Relaxed structures: SnSiCo6Ge4

In SnSiCo6Ge4, every Co atom was replaced by Mn, Fe or Ni. Each began in the structure of SnSiCo6Ge4, and the atoms and the lattice relaxed within its symmetry.

SnSiCo6Ge4 (P6/mmm), unstable to distortion according to a learned potential, relaxed in PBEsol (GPAW):
{"group": "P6/mmm", "cell": {"a": 4.989, "c": 7.624}, "sites": [["Co", "3f", 0, 0.5, 0], ["Co", "3g", 0, 0.5, 0.5], ["Ge", "4h", "1/3", "2/3", 0.2502], ["Si", "1a", 0, 0, 0], ["Sn", "1b", 0, 0, 0.5]]}
